Relaxed structures: Pbcn FeAl3Si2(001) on I4/mmm Ba2SnO4(001)

1 cell of FeAl3Si2(001) on 2 of Ba2SnO4(001), with [010] along [1-10]; the film is strained by −2.5% and −2.5% in the plane and +1.4% along its normal. The learned potential PET-MAD placed the film on the substrate, for up to three pairs of terminations. DFT then relaxed up to 6 Å on each side of the interface, with the rest of the substrate held and the rest of the film rigid, and the same atoms of each slab alone.

The interface (18 Al, 12 Ba, 6 Fe, 24 O, 12 Si and 6 Sn atoms), relaxed in r2SCAN+rVV10:
78
Lattice="4.1438 4.1438 0 -4.1438 4.1438 0 0 0 46.08" pbc="T T F"
O -0.004 0.003 6.949
O -0.004 4.147 6.949
Ba -2.071 2.072 7.046
Ba 2.072 2.072 7.046
O -0.002 2.074 8.991
O -2.075 4.144 8.99
Sn -0.004 4.145 8.988
O 2.069 4.144 8.99
Sn 4.14 4.145 8.988
O -0.002 6.217 8.991
Ba 2.067 2.071 10.933
Ba 2.067 6.215 10.933
O -0.001 0.005 11.057
O -0.001 4.149 11.057
O -2.072 2.072 13.553
O 2.072 2.072 13.553
Ba 0 0 13.678
Ba 0 4.144 13.678
Sn -2.072 2.072 15.624
O 0 2.072 15.624
Sn 2.072 2.072 15.624
O -2.072 4.144 15.624
O 2.072 4.144 15.624
O 0 6.216 15.624
Ba 0 0 17.571
Ba 0 4.144 17.571
O -2.072 2.072 17.695
O 2.072 2.072 17.695
O -0.013 4.156 20.195
O 0.016 8.27 20.194
Ba -2.073 2.076 20.328
Ba -2.064 6.212 20.328
Sn 0 0.003 22.259
O 0.022 2.071 22.282
O -2.069 4.133 22.327
Sn 0.007 4.139 22.259
O 2.074 4.161 22.282
O -0.006 6.214 22.327
Ba -2.066 2.094 24.283
Ba -2.045 6.216 24.283
O 0.03 4.09 24.39
O 4.095 4.17 24.391
Al 0.07 4.07 26.197
Al 4.075 4.208 26.197
Al -2.052 4.979 27.525
Al 0.841 6.229 27.526
Si -0.74 2.082 27.619
Si 2.088 3.398 27.619
Fe 0.012 4.117 28.647
Fe 4.123 4.15 28.646
Si -2.103 3.41 29.492
Si -0.728 6.179 29.492
Al 0.87 2.034 29.639
Al 2.039 5.007 29.639
Al -0.055 4.055 30.987
Al 4.062 4.084 30.986
Al -2.182 3.115 32.306
Al -1.016 6.101 32.309
Si 0.598 1.95 32.465
Si 1.958 4.729 32.464
Fe -0.129 4.01 33.382
Fe -0.13 8.153 33.381
Si -2.184 4.725 34.3
Si 0.599 6.095 34.3
Al -1.017 1.961 34.456
Al 1.961 3.112 34.453
Al -0.086 8.19 35.747
Al -0.088 4.054 35.751
Al -2.138 5.053 37.009
Al 0.915 6.145 37.011
Si -0.716 2.026 37.206
Si 2.028 3.42 37.206
Fe -0.02 4.161 38.1
Fe 0.022 8.262 38.096
Si -2.07 3.383 38.913
Si -0.756 6.217 38.913
Al 0.828 2.074 39.187
Al 2.082 4.968 39.184

The strained slab of Pbcn FeAl3Si2(001) alone (18 Al, 6 Fe and 12 Si atoms), relaxed in r2SCAN+rVV10:
36
Lattice="4.1438 4.1438 0 -4.1438 4.1438 0 0 0 26.88" pbc="T T F"
Al 0.306 3.788 6.91
Al 3.79 4.441 6.911
Al -2.03 4.956 8.188
Al 0.815 6.255 8.187
Si -0.82 2.127 8.577
Si 2.129 3.32 8.581
Fe -0.017 0.029 9.429
Fe 0.032 4.124 9.429
Si -2.11 3.479 10.269
Si -0.661 6.174 10.271
Al 0.917 2.013 10.475
Al 2.016 5.059 10.476
Al -0.065 4.05 11.775
Al 4.054 4.077 11.774
Al -2.181 3.119 13.073
Al -1.014 6.106 13.076
Si 0.6 1.954 13.232
Si 1.96 4.734 13.231
Fe -0.128 4.014 14.149
Fe 4.015 4.014 14.148
Si -2.182 4.73 15.067
Si 0.601 6.1 15.067
Al -1.016 1.966 15.223
Al 1.962 3.117 15.22
Al -0.087 4.059 16.518
Al -0.085 8.194 16.514
Al -2.136 5.058 17.776
Al 0.917 6.15 17.778
Si -0.714 2.03 17.973
Si 2.03 3.425 17.973
Fe -4.121 4.123 18.863
Fe -0.019 4.166 18.867
Si -2.068 3.388 19.68
Si -0.755 6.222 19.68
Al 0.83 2.079 19.954
Al 2.084 4.972 19.951

The interface (18 Al, 12 Ba, 6 Fe, 24 O, 12 Si and 6 Sn atoms), relaxed in r2SCAN+rVV10:
78
Lattice="4.1438 4.1438 0 -4.1438 4.1438 0 0 0 46.08" pbc="T T F"
O -0.004 0.003 6.683
O -0.004 4.147 6.683
Ba -2.071 2.072 6.781
Ba 2.072 2.072 6.781
O -0.002 2.074 8.726
O -2.075 4.144 8.725
Sn -0.004 4.145 8.723
O 2.069 4.144 8.725
Sn 4.14 4.145 8.723
O -0.002 6.217 8.726
Ba 2.067 2.071 10.668
Ba 2.067 6.215 10.668
O -0.001 0.005 10.792
O -0.001 4.149 10.792
O -2.072 2.072 13.288
O 2.072 2.072 13.288
Ba 0 0 13.413
Ba 0 4.144 13.413
Sn -2.072 2.072 15.359
O 0 2.072 15.359
Sn 2.072 2.072 15.359
O -2.072 4.144 15.359
O 2.072 4.144 15.359
O 0 6.216 15.359
Ba 0 0 17.305
Ba 0 4.144 17.305
O -2.072 2.072 17.43
O 2.072 2.072 17.43
O -0.039 0.051 19.941
O 0.063 4.093 19.941
Ba -2.043 2.058 20.058
Ba 2.068 2.091 20.058
O -2.058 4.157 21.939
O 0.026 6.216 21.939
Sn -4.106 4.126 22.012
Sn -0.005 4.168 22.013
O 0.02 2.074 22.107
O 2.087 4.15 22.107
Ba -1.968 2.05 23.958
Ba 2.068 2.159 23.957
O -0.2 4.292 24.159
O 0.164 8.074 24.158
Al -0.354 4.498 26.034
Al 0.377 7.908 26.029
Si 0.695 1.979 26.806
Si 2.015 4.796 26.801
Fe -1.338 2.722 27.433
Fe -1.38 6.906 27.431
Si -1.986 4.755 28.146
Si 0.656 6.263 28.14
Al -0.373 0.557 28.601
Al 0.6 3.732 28.604
Al -1.525 2.621 29.758
Al -1.477 6.718 29.757
Al -2.405 4.666 31.064
Al 0.567 5.834 31.061
Si 0.563 3.297 31.226
Si 3.347 4.66 31.227
Fe -1.524 2.577 32.144
Fe -1.525 6.721 32.143
Si -0.795 4.662 33.062
Si 0.565 7.436 33.063
Al 0.566 1.679 33.216
Al 1.732 4.672 33.218
Al -1.498 2.631 34.514
Al -1.471 6.744 34.511
Al -3.542 3.658 35.778
Al -0.448 4.702 35.781
Si 0.635 2.043 36.003
Si 2.088 4.735 36
Fe -1.404 2.741 36.862
Fe -1.359 6.841 36.862
Si 0.717 6.064 37.649
Si -2.181 4.819 37.658
Al -0.583 0.664 38.092
Al 0.714 3.517 38.091
Al -1.785 2.984 39.356
Al -1.093 6.45 39.366

The strained slab of Pbcn FeAl3Si2(001) alone (18 Al, 6 Fe and 12 Si atoms), relaxed in r2SCAN+rVV10:
36
Lattice="4.1438 4.1438 0 -4.1438 4.1438 0 0 0 26.88" pbc="T T F"
Al -3.414 3.512 6.916
Al -0.562 4.804 6.916
Si 0.736 1.938 7.21
Si 2.007 4.809 7.21
Fe -1.333 2.695 8.021
Fe -1.379 6.884 8.021
Si -2.067 4.751 8.901
Si 0.677 6.151 8.9
Al -0.455 0.591 9.074
Al 0.661 3.618 9.075
Al -1.435 2.632 10.357
Al -1.442 6.783 10.356
Al -2.362 4.682 11.641
Al 0.608 5.852 11.639
Si 0.601 3.31 11.812
Si 3.385 4.673 11.812
Fe -1.486 2.59 12.729
Fe -1.488 6.734 12.728
Si -0.758 4.675 13.647
Si 0.603 7.449 13.648
Al 0.604 1.693 13.801
Al 1.77 4.685 13.803
Al -1.46 2.644 15.099
Al -1.433 6.758 15.096
Al -3.504 3.671 16.363
Al -0.411 4.715 16.366
Si 0.673 2.056 16.588
Si 2.125 4.748 16.585
Fe -1.366 2.754 17.447
Fe -1.321 6.854 17.447
Si -2.143 4.832 18.243
Si 0.755 6.077 18.234
Al -0.545 0.677 18.677
Al 0.752 3.53 18.676
Al -1.748 2.997 19.941
Al -1.055 6.463 19.951

The interface (18 Al, 12 Ba, 6 Fe, 24 O, 12 Si and 6 Sn atoms), relaxed in r2SCAN+rVV10:
78
Lattice="4.1438 4.1438 0 -4.1438 4.1438 0 0 0 48" pbc="T T F"
O -0.004 0.003 7.232
O -0.004 4.147 7.232
Ba -2.071 2.072 7.329
Ba 2.072 2.072 7.329
O -0.002 2.074 9.274
O -2.075 4.144 9.274
Sn -0.004 4.145 9.271
O 2.069 4.144 9.274
Sn 4.14 4.145 9.271
O -0.002 6.217 9.274
Ba 2.067 2.071 11.216
Ba 2.067 6.215 11.216
O -0.001 0.005 11.34
O -0.001 4.149 11.34
O -2.072 2.072 13.837
O 2.072 2.072 13.837
Ba 0 0 13.961
Ba 0 4.144 13.961
Sn -2.072 2.072 15.907
O 0 2.072 15.907
Sn 2.072 2.072 15.907
O -2.072 4.144 15.907
O 2.072 4.144 15.907
O 0 6.216 15.907
Ba 0 0 17.854
Ba 0 4.144 17.854
O -2.072 2.072 17.978
O 2.072 2.072 17.978
O 0.001 0.007 20.443
O -0.02 4.16 20.518
Ba -2.079 2.087 20.614
Ba 2.067 2.077 20.618
Sn -0.015 0.015 22.504
O 2.094 4.144 22.545
O -0.022 2.053 22.555
O -2.117 4.172 22.581
Sn 0.001 4.157 22.571
O 0.009 6.263 22.57
Ba -2.064 2.136 24.546
O -0.007 4.146 24.546
Ba -2.059 6.201 24.575
O 4.082 4.163 24.741
Al 4.039 4.146 26.53
Al 0.542 2.349 27.813
Al 1.737 5.149 27.826
Si -2.28 3.604 28.015
Si -0.994 6.386 27.983
Fe -0.294 4.362 28.925
Fe 3.878 4.333 28.969
Si -0.989 2.234 29.782
Si 1.785 3.612 29.777
Al -2.397 5.225 29.961
Al 0.6 6.394 29.953
Al -0.357 4.283 31.26
Al 3.799 4.26 31.284
Al -1.299 2.17 32.582
Al 1.678 3.327 32.579
Si -2.469 4.942 32.737
Si 0.314 6.306 32.738
Fe -0.414 4.222 33.654
Fe 3.731 4.222 33.655
Si 0.316 2.163 34.573
Si 1.676 4.937 34.574
Al -2.467 3.325 34.727
Al -1.301 6.317 34.73
Al -0.361 4.264 36.036
Al 3.766 4.275 36.018
Al 0.65 2.21 37.302
Al 1.744 5.258 37.335
Si -2.395 3.64 37.513
Si -0.986 6.402 37.535
Fe 3.86 4.364 38.328
Fe -0.267 4.343 38.382
Si -1.014 2.33 39.233
Si 1.731 3.593 39.271
Al -2.305 5.156 39.545
Al 0.552 6.371 39.559
Al 3.606 4.464 40.785

The strained slab of Pbcn FeAl3Si2(001) alone (18 Al, 6 Fe and 12 Si atoms), relaxed in r2SCAN+rVV10:
36
Lattice="4.1438 4.1438 0 -4.1438 4.1438 0 0 0 28" pbc="T T F"
Al 3.966 4.111 6.84
Al 0.498 2.374 8.12
Al 1.712 5.216 8.122
Si -2.317 3.605 8.42
Si -1.103 6.418 8.406
Fe -0.321 4.4 9.265
Fe 3.844 4.387 9.306
Si -1.008 2.274 10.136
Si 1.746 3.68 10.122
Al -2.432 5.277 10.334
Al 0.581 6.417 10.316
Al -0.378 4.311 11.618
Al 3.768 4.286 11.63
Al -1.319 2.203 12.926
Al 1.659 3.36 12.923
Si -2.489 4.975 13.081
Si 0.295 6.339 13.082
Fe -0.434 4.255 13.998
Fe 3.712 4.255 13.999
Si 0.296 2.196 14.917
Si 1.657 4.97 14.917
Al -2.486 3.358 15.071
Al -1.32 6.35 15.073
Al -0.381 4.297 16.379
Al 3.746 4.309 16.361
Al 0.631 2.243 17.646
Al 1.725 5.291 17.679
Si -2.415 3.673 17.857
Si -1.005 6.435 17.879
Fe -0.286 4.376 18.726
Fe 3.84 4.397 18.672
Si -1.033 2.363 19.576
Si 1.711 3.626 19.615
Al -2.324 5.189 19.889
Al 0.533 6.404 19.903
Al 3.586 4.497 21.128
